Relaxed structures from a DFT study of AlH3 adsorbed on Rh(111)

They can include metastable forms and reference structures, such as a clean host or a free molecule. Learned potentials proposed many of the starting structures, and made any amorphous part.

A slab (AlH3Rh64), relaxed in rev-vdW-DF2 with the first 32 atoms held:
68
Lattice="10.7803 0 0 -5.3901 9.336 0 0 0 22.5" pbc="T T F"
Rh 0 1.556 6
Rh 2.695 1.556 6
Rh 5.39 1.556 6
Rh 8.085 1.556 6
Rh -1.347 3.89 6
Rh 1.347 3.89 6
Rh 4.043 3.89 6
Rh 6.738 3.89 6
Rh -2.695 6.224 6
Rh 0 6.224 6
Rh 2.695 6.224 6
Rh 5.39 6.224 6
Rh -4.043 8.558 6
Rh -1.348 8.558 6
Rh 1.348 8.558 6
Rh 4.043 8.558 6
Rh 1.347 0.778 8.2
Rh 4.043 0.778 8.2
Rh 6.738 0.778 8.2
Rh 9.433 0.778 8.2
Rh 0 3.112 8.2
Rh 2.695 3.112 8.2
Rh 5.39 3.112 8.2
Rh 8.085 3.112 8.2
Rh -1.347 5.446 8.2
Rh 1.347 5.446 8.2
Rh 4.043 5.446 8.2
Rh 6.738 5.446 8.2
Rh -2.695 7.78 8.2
Rh 0 7.78 8.2
Rh 2.695 7.78 8.2
Rh 5.39 7.78 8.2
Rh 0.002 0.012 10.374
Rh 2.683 0.013 10.372
Rh 5.381 0.005 10.361
Rh 8.082 0.005 10.361
Rh -1.342 2.338 10.371
Rh 1.341 2.338 10.402
Rh 4.026 2.338 10.372
Rh 6.732 2.335 10.364
Rh -2.692 4.666 10.361
Rh -0.001 4.661 10.371
Rh 2.685 4.661 10.374
Rh 5.378 4.667 10.362
Rh -4.048 7.013 10.362
Rh -1.351 7.006 10.364
Rh 1.342 7.002 10.361
Rh 4.035 7.007 10.362
Rh 5.41 1.563 12.527
Rh 8.05 1.561 12.527
Rh -1.387 3.913 12.526
Rh 4.059 3.908 12.525
Rh 6.727 3.899 12.525
Rh -2.708 6.229 12.525
Rh 2.699 6.249 12.525
Rh 5.387 6.226 12.525
Rh -0.021 6.252 12.527
Rh -4.05 8.535 12.525
Rh -1.343 8.537 12.527
Rh 4.023 8.542 12.525
Rh 1.342 8.561 12.524
Rh -0.094 1.515 12.63
Rh 2.78 1.507 12.635
Rh 1.336 3.992 12.63
H -0.252 1.439 14.307
H 2.926 1.423 14.312
H 1.323 4.167 14.306
Al 1.342 2.337 14.359

A slab (AlH3Rh64), relaxed in rev-vdW-DF2 with the first 32 atoms held:
68
Lattice="10.7803 0 0 -5.3901 9.336 0 0 0 22.5" pbc="T T F"
Rh 0 1.556 6
Rh 2.695 1.556 6
Rh 5.39 1.556 6
Rh 8.085 1.556 6
Rh -1.347 3.89 6
Rh 1.347 3.89 6
Rh 4.043 3.89 6
Rh 6.738 3.89 6
Rh -2.695 6.224 6
Rh 0 6.224 6
Rh 2.695 6.224 6
Rh 5.39 6.224 6
Rh -4.043 8.558 6
Rh -1.348 8.558 6
Rh 1.348 8.558 6
Rh 4.043 8.558 6
Rh 1.347 0.778 8.2
Rh 4.043 0.778 8.2
Rh 6.738 0.778 8.2
Rh 9.433 0.778 8.2
Rh 0 3.112 8.2
Rh 2.695 3.112 8.2
Rh 5.39 3.112 8.2
Rh 8.085 3.112 8.2
Rh -1.347 5.446 8.2
Rh 1.347 5.446 8.2
Rh 4.043 5.446 8.2
Rh 6.738 5.446 8.2
Rh -2.695 7.78 8.2
Rh 0 7.78 8.2
Rh 2.695 7.78 8.2
Rh 5.39 7.78 8.2
Rh 2.687 0.005 10.363
Rh 5.388 0.007 10.364
Rh 8.085 0.016 10.379
Rh 10.766 0.006 10.358
Rh 1.335 2.344 10.358
Rh 4.041 2.336 10.369
Rh 6.745 2.339 10.375
Rh 9.43 2.336 10.395
Rh -0.014 4.66 10.379
Rh 2.681 4.669 10.369
Rh 5.393 4.666 10.368
Rh 8.085 4.659 10.375
Rh -1.355 7.001 10.364
Rh 1.337 7.008 10.37
Rh 4.034 7.014 10.369
Rh 6.735 7.002 10.369
Rh 2.685 1.562 12.531
Rh 5.356 1.562 12.532
Rh 1.352 3.896 12.536
Rh 4.025 3.898 12.53
Rh 6.693 3.916 12.532
Rh -0.002 6.243 12.53
Rh 2.688 6.228 12.53
Rh 5.374 6.235 12.53
Rh -2.717 6.25 12.532
Rh -4.053 8.564 12.531
Rh -1.359 8.565 12.525
Rh 1.331 8.55 12.53
Rh 4.039 8.551 12.536
Rh 0.043 1.531 12.557
Rh 8.024 1.538 12.643
Rh -1.362 3.952 12.643
H 7.658 1.461 14.213
H -1.479 4.307 14.213
Al -1.301 2.307 14.484
H -1.156 2.224 16.059

A slab (AlH3Rh64), relaxed in rev-vdW-DF2 with the first 32 atoms held:
68
Lattice="10.7803 0 0 -5.3901 9.336 0 0 0 22.5" pbc="T T F"
Rh 0 1.556 6
Rh 2.695 1.556 6
Rh 5.39 1.556 6
Rh 8.085 1.556 6
Rh -1.347 3.89 6
Rh 1.347 3.89 6
Rh 4.043 3.89 6
Rh 6.738 3.89 6
Rh -2.695 6.224 6
Rh 0 6.224 6
Rh 2.695 6.224 6
Rh 5.39 6.224 6
Rh -4.043 8.558 6
Rh -1.348 8.558 6
Rh 1.348 8.558 6
Rh 4.043 8.558 6
Rh 1.347 0.778 8.2
Rh 4.043 0.778 8.2
Rh 6.738 0.778 8.2
Rh 9.433 0.778 8.2
Rh 0 3.112 8.2
Rh 2.695 3.112 8.2
Rh 5.39 3.112 8.2
Rh 8.085 3.112 8.2
Rh -1.347 5.446 8.2
Rh 1.347 5.446 8.2
Rh 4.043 5.446 8.2
Rh 6.738 5.446 8.2
Rh -2.695 7.78 8.2
Rh 0 7.78 8.2
Rh 2.695 7.78 8.2
Rh 5.39 7.78 8.2
Rh 2.679 0.004 10.364
Rh 5.395 0.002 10.363
Rh 8.092 0.01 10.392
Rh 10.762 0.01 10.392
Rh 1.342 2.336 10.361
Rh 4.038 2.334 10.363
Rh 6.733 2.337 10.359
Rh 9.427 2.323 10.392
Rh -0.01 4.663 10.364
Rh 2.687 4.673 10.363
Rh 5.388 4.672 10.363
Rh 8.086 4.663 10.363
Rh -1.354 7.006 10.362
Rh 1.347 7.013 10.364
Rh 4.038 7.006 10.361
Rh 6.726 7.014 10.364
Rh 2.705 1.563 12.527
Rh 5.361 1.562 12.526
Rh -1.356 3.933 12.531
Rh 1.349 3.906 12.524
Rh 4.032 3.896 12.525
Rh 6.718 3.912 12.526
Rh -2.702 6.228 12.524
Rh -0.01 6.23 12.524
Rh 2.682 6.215 12.524
Rh 5.389 6.212 12.527
Rh -4.015 8.542 12.533
Rh 1.306 8.544 12.531
Rh -1.354 8.562 12.524
Rh 0.06 1.595 12.635
Rh 8.004 1.603 12.639
Rh 4.039 8.487 12.635
H 0.225 1.7 14.306
H 7.833 1.703 14.311
H 4.031 8.291 14.306
Al 9.417 0.787 14.402

A slab (AlH3Rh64), relaxed in rev-vdW-DF2 with the first 32 atoms held:
68
Lattice="10.7803 0 0 -5.3901 9.336 0 0 0 22.5" pbc="T T F"
Rh 0 1.556 6
Rh 2.695 1.556 6
Rh 5.39 1.556 6
Rh 8.085 1.556 6
Rh -1.347 3.89 6
Rh 1.347 3.89 6
Rh 4.043 3.89 6
Rh 6.738 3.89 6
Rh -2.695 6.224 6
Rh 0 6.224 6
Rh 2.695 6.224 6
Rh 5.39 6.224 6
Rh -4.043 8.558 6
Rh -1.348 8.558 6
Rh 1.348 8.558 6
Rh 4.043 8.558 6
Rh 1.347 0.778 8.2
Rh 4.043 0.778 8.2
Rh 6.738 0.778 8.2
Rh 9.433 0.778 8.2
Rh 0 3.112 8.2
Rh 2.695 3.112 8.2
Rh 5.39 3.112 8.2
Rh 8.085 3.112 8.2
Rh -1.347 5.446 8.2
Rh 1.347 5.446 8.2
Rh 4.043 5.446 8.2
Rh 6.738 5.446 8.2
Rh -2.695 7.78 8.2
Rh 0 7.78 8.2
Rh 2.695 7.78 8.2
Rh 5.39 7.78 8.2
Rh 2.69 9.335 10.345
Rh 2.688 0.006 10.363
Rh 5.389 0.014 10.367
Rh 10.77 0.014 10.367
Rh 1.335 2.341 10.367
Rh 4.045 2.34 10.367
Rh 6.742 2.35 10.387
Rh 9.418 2.351 10.385
Rh -0.009 4.671 10.368
Rh 2.69 4.67 10.372
Rh 5.387 4.671 10.366
Rh 8.08 4.663 10.391
Rh -1.357 6.998 10.367
Rh 1.338 7.005 10.37
Rh 4.043 7.005 10.369
Rh 6.739 6.997 10.365
Rh 0.004 1.55 12.542
Rh 2.688 1.561 12.528
Rh 5.37 1.552 12.54
Rh 1.354 3.898 12.532
Rh 4.017 3.898 12.532
Rh 0.002 6.246 12.529
Rh 2.685 6.238 12.532
Rh 5.37 6.25 12.531
Rh -2.707 6.266 12.533
Rh -4.052 8.569 12.526
Rh -1.356 8.569 12.527
Rh 1.343 8.57 12.528
Rh 4.03 8.57 12.527
Rh 8.08 1.528 12.555
Rh -1.314 3.916 12.649
Rh 6.683 3.921 12.653
H -1.061 4.208 14.217
H 6.404 4.2 14.218
Al 8.07 3.066 14.506
H 8.068 2.903 16.08

A slab (AlH3Rh64), relaxed in rev-vdW-DF2 with the first 32 atoms held:
68
Lattice="10.7803 0 0 -5.3901 9.336 0 0 0 22.5" pbc="T T F"
Rh 0 1.556 6
Rh 2.695 1.556 6
Rh 5.39 1.556 6
Rh 8.085 1.556 6
Rh -1.347 3.89 6
Rh 1.347 3.89 6
Rh 4.043 3.89 6
Rh 6.738 3.89 6
Rh -2.695 6.224 6
Rh 0 6.224 6
Rh 2.695 6.224 6
Rh 5.39 6.224 6
Rh -4.043 8.558 6
Rh -1.348 8.558 6
Rh 1.348 8.558 6
Rh 4.043 8.558 6
Rh 1.347 0.778 8.2
Rh 4.043 0.778 8.2
Rh 6.738 0.778 8.2
Rh 9.433 0.778 8.2
Rh 0 3.112 8.2
Rh 2.695 3.112 8.2
Rh 5.39 3.112 8.2
Rh 8.085 3.112 8.2
Rh -1.347 5.446 8.2
Rh 1.347 5.446 8.2
Rh 4.043 5.446 8.2
Rh 6.738 5.446 8.2
Rh -2.695 7.78 8.2
Rh 0 7.78 8.2
Rh 2.695 7.78 8.2
Rh 5.39 7.78 8.2
Rh 8.071 0.001 10.369
Rh 1.345 2.334 10.369
Rh 4.036 2.333 10.364
Rh 6.727 2.34 10.37
Rh 9.425 2.346 10.369
Rh -2.695 4.684 10.379
Rh -0.015 4.674 10.358
Rh 2.687 4.673 10.363
Rh 5.388 4.675 10.364
Rh -4.035 7.007 10.375
Rh -1.351 7.004 10.395
Rh 1.335 7.012 10.358
Rh 4.041 7.004 10.369
Rh -5.387 9.334 10.368
Rh -2.696 9.327 10.375
Rh -0.014 9.328 10.379
Rh -0.016 1.567 12.53
Rh 2.673 1.582 12.532
Rh 5.388 1.575 12.53
Rh 8.078 1.56 12.53
Rh -1.351 3.883 12.536
Rh 1.337 3.896 12.531
Rh 4.031 3.897 12.525
Rh 6.72 3.882 12.53
Rh 2.685 6.23 12.531
Rh 5.356 6.23 12.532
Rh -4.087 8.584 12.532
Rh 1.352 8.564 12.536
Rh 4.025 8.566 12.53
Rh -2.755 6.205 12.643
Rh 0.043 6.199 12.556
Rh -1.362 8.62 12.643
H -3.116 6.118 14.214
H -1.47 8.976 14.213
Al -1.301 6.976 14.484
H -1.157 6.892 16.058
